Relaxed surfaces of Ta3Ru5B2 (P4/mbm)

Miller indices refer to the conventional cell with roughly a = 9.4 Å, c = 3.0 Å. A slab's termination, or an adsorbate's site, needn't be the most stable one. Unless it was free, the lattice is the bulk crystal's, which may come from another functional.

A (110) slab (16 B, 40 Ru and 24 Ta atoms), relaxed in RPBE with the first 42 atoms held:
80
Lattice="6.043 0 0 0 13.4257 0 0 0 28.3257" pbc="T T F"
Ru 1.511 11.912 6.352
Ru 4.532 11.912 6.352
B 0 3.38 6.745
B 3.022 3.38 6.745
Ru 1.511 1.992 7.27
Ru 4.532 1.992 7.27
Ru 1.511 4.752 7.34
Ru 4.532 4.752 7.34
Ta 0 10.128 7.351
Ta 3.022 10.128 7.351
Ta 0 13.369 7.931
Ta 3.022 13.369 7.931
Ta 0 6.771 8.042
Ta 3.022 6.771 8.042
Ru 1.511 8.654 9.148
Ru 4.532 8.654 9.148
Ta 0 3.324 9.193
Ta 3.022 3.324 9.193
Ru 1.511 11.507 9.206
Ru 4.532 11.507 9.206
B 0 10.069 9.875
B 3.022 10.069 9.875
Ru 1.511 0.991 10.09
Ru 4.532 0.991 10.09
Ru 1.511 5.722 10.09
Ru 4.532 5.722 10.09
B 0 1.729 11.502
B 3.022 1.729 11.502
Ru 1.511 3.356 11.502
Ru 4.532 3.356 11.502
B 0 4.983 11.502
B 3.022 4.983 11.502
Ta 0 7.7 11.502
Ta 3.022 7.7 11.502
Ru 1.511 10.069 11.502
Ru 4.532 10.069 11.502
Ta 0 12.439 11.502
Ta 3.022 12.439 11.502
Ru 1.511 0.991 12.913
Ru 4.532 0.991 12.913
Ru 1.511 5.722 12.913
Ru 4.532 5.722 12.913
B 0 10.067 13.126
B 3.022 10.067 13.126
Ta 0 3.373 13.853
Ta 3.022 3.373 13.853
Ru 1.511 8.661 13.854
Ru 4.532 8.661 13.854
Ru 1.511 11.468 13.888
Ru 4.532 11.468 13.888
Ta 0 6.728 14.852
Ta 3.022 6.728 14.852
Ta 0 13.412 14.871
Ta 3.022 13.412 14.871
Ru 1.511 4.766 15.817
Ru 4.532 4.766 15.817
Ru 1.511 1.975 15.853
Ru 4.532 1.975 15.853
Ta 0 10.051 15.851
Ta 3.022 10.051 15.851
B 0 3.405 16.74
B 3.022 3.405 16.74
Ru 1.511 7.731 16.763
Ru 4.532 7.731 16.763
Ru 1.511 12.574 16.98
Ru 4.532 12.574 16.98
Ta 0 1.168 18.022
Ta 3.022 1.168 18.022
B 0 11.492 17.987
B 3.022 11.492 17.987
Ta 0 5.699 18.059
Ta 3.022 5.699 18.059
Ru 1.511 10.026 18.198
Ru 4.532 10.026 18.198
Ru 1.511 3.38 18.25
Ru 4.532 3.38 18.25
B 0 8.334 18.359
B 3.022 8.334 18.359
Ru 1.511 7.329 19.429
Ru 4.532 7.329 19.429

A (110) slab (16 B, 40 Ru and 24 Ta atoms), relaxed in RPBE with the first 42 atoms held:
80
Lattice="6.043 0 0 0 13.4257 0 0 0 28.3257" pbc="T T F"
Ru 1.511 7.334 6.39
Ru 4.532 7.334 6.39
B 0 8.331 7.468
B 3.022 8.331 7.468
Ru 1.511 3.357 7.57
Ru 4.532 3.357 7.57
Ru 1.511 10.026 7.629
Ru 4.532 10.026 7.629
Ta 0 1.15 7.799
Ta 3.022 1.15 7.799
Ta 0 5.695 7.752
Ta 3.022 5.695 7.752
B 0 11.489 7.841
B 3.022 11.489 7.841
Ru 1.511 12.564 8.858
Ru 4.532 12.564 8.858
B 0 3.39 9.08
B 3.022 3.39 9.08
Ru 1.511 7.731 9.06
Ru 4.532 7.731 9.06
Ru 1.511 1.945 9.977
Ru 4.532 1.945 9.977
Ru 1.511 4.768 9.977
Ru 4.532 4.768 9.977
Ta 0 10.069 9.981
Ta 3.022 10.069 9.981
Ta 0 0 10.968
Ta 3.022 0 10.968
Ta 0 6.713 10.968
Ta 3.022 6.713 10.968
Ta 0 3.356 11.955
Ta 3.022 3.356 11.955
Ru 1.511 8.658 11.958
Ru 4.532 8.658 11.958
Ru 1.511 11.48 11.958
Ru 4.532 11.48 11.958
B 0 10.069 12.697
B 3.022 10.069 12.697
Ru 1.511 0.991 12.913
Ru 4.532 0.991 12.913
Ru 1.511 5.722 12.913
Ru 4.532 5.722 12.913
Ru 1.511 3.354 14.306
Ru 4.532 3.354 14.306
Ta 0 7.687 14.312
Ta 3.022 7.687 14.312
Ru 1.511 10.065 14.292
Ru 4.532 10.065 14.292
Ta 0 12.46 14.337
Ta 3.022 12.46 14.337
B 0 1.69 14.41
B 3.022 1.69 14.41
B 0 5.008 14.374
B 3.022 5.008 14.374
Ru 1.511 0.945 15.787
Ru 4.532 0.945 15.787
Ru 1.511 5.78 15.774
Ru 4.532 5.78 15.774
B 0 10.074 15.891
B 3.022 10.074 15.891
Ta 0 3.336 16.629
Ta 3.022 3.336 16.629
Ru 1.511 11.495 16.617
Ru 4.532 11.495 16.617
Ru 1.511 8.658 16.652
Ru 4.532 8.658 16.652
Ta 0 6.802 17.821
Ta 3.022 6.802 17.821
Ta 0 13.345 17.947
Ta 3.022 13.345 17.947
Ta 0 10.105 18.445
Ta 3.022 10.105 18.445
Ru 1.511 1.999 18.549
Ru 4.532 1.999 18.549
Ru 1.511 4.761 18.489
Ru 4.532 4.761 18.489
B 0 3.386 19.076
B 3.022 3.386 19.076
Ru 1.511 11.864 19.493
Ru 4.532 11.864 19.493

A (110) slab with CO added as an adsorbate (16 B, 1 C, 1 O, 40 Ru and 24 Ta atoms), relaxed in RPBE with the first 42 atoms held:
82
Lattice="6.043 0 0 0 13.4257 0 0 0 28.3257" pbc="T T F"
Ru 1.511 7.334 6.39
Ru 4.532 7.334 6.39
B 0 8.331 7.468
B 3.022 8.331 7.468
Ru 1.511 3.357 7.57
Ru 4.532 3.357 7.57
Ru 1.511 10.026 7.629
Ru 4.532 10.026 7.629
Ta 0 1.15 7.799
Ta 3.022 1.15 7.799
Ta 0 5.695 7.752
Ta 3.022 5.695 7.752
B 0 11.489 7.841
B 3.022 11.489 7.841
Ru 1.511 12.564 8.858
Ru 4.532 12.564 8.858
B 0 3.39 9.08
B 3.022 3.39 9.08
Ru 1.511 7.731 9.06
Ru 4.532 7.731 9.06
Ru 1.511 1.945 9.977
Ru 4.532 1.945 9.977
Ru 1.511 4.768 9.977
Ru 4.532 4.768 9.977
Ta 0 10.069 9.981
Ta 3.022 10.069 9.981
Ta 0 0 10.968
Ta 3.022 0 10.968
Ta 0 6.713 10.968
Ta 3.022 6.713 10.968
Ta 0 3.356 11.955
Ta 3.022 3.356 11.955
Ru 1.511 8.658 11.958
Ru 4.532 8.658 11.958
Ru 1.511 11.48 11.958
Ru 4.532 11.48 11.958
B 0 10.069 12.697
B 3.022 10.069 12.697
Ru 1.511 0.991 12.913
Ru 4.532 0.991 12.913
Ru 1.511 5.722 12.913
Ru 4.532 5.722 12.913
Ru 1.511 3.358 14.301
Ru 4.531 3.359 14.301
Ta 3.021 7.688 14.321
Ta 6.042 7.685 14.312
Ru 1.512 10.073 14.285
Ru 4.534 10.092 14.279
Ta 0.002 12.46 14.337
Ta 3.021 12.459 14.342
B 3.02 1.702 14.405
B 6.041 1.703 14.407
B 0.003 5.033 14.406
B 3.018 5.038 14.42
Ru 1.508 0.945 15.776
Ru 4.529 0.943 15.778
Ru 1.499 5.772 15.789
Ru 4.53 5.776 15.798
B 3.022 10.046 15.899
B 0.009 10.057 15.907
Ru 4.561 8.616 16.538
Ta 3.017 3.349 16.611
Ta 6.042 3.358 16.608
Ru 1.508 8.626 16.621
Ru 1.498 11.478 16.611
Ru 4.526 11.468 16.617
Ta 3.043 6.827 17.91
Ta 3.01 13.318 17.921
Ta 6.04 13.317 17.917
Ta 6.028 6.85 18.049
Ru 1.504 1.987 18.526
Ru 4.526 1.978 18.531
Ru 1.505 4.743 18.508
Ru 4.527 4.731 18.487
Ta 6.003 10.038 18.528
Ta 3.03 10.051 18.45
C 4.369 8.342 18.796
B 3.016 3.358 19.062
B 6.036 3.362 19.058
Ru 1.499 11.88 19.489
Ru 4.517 11.919 19.477
O 5.625 8.245 19.579
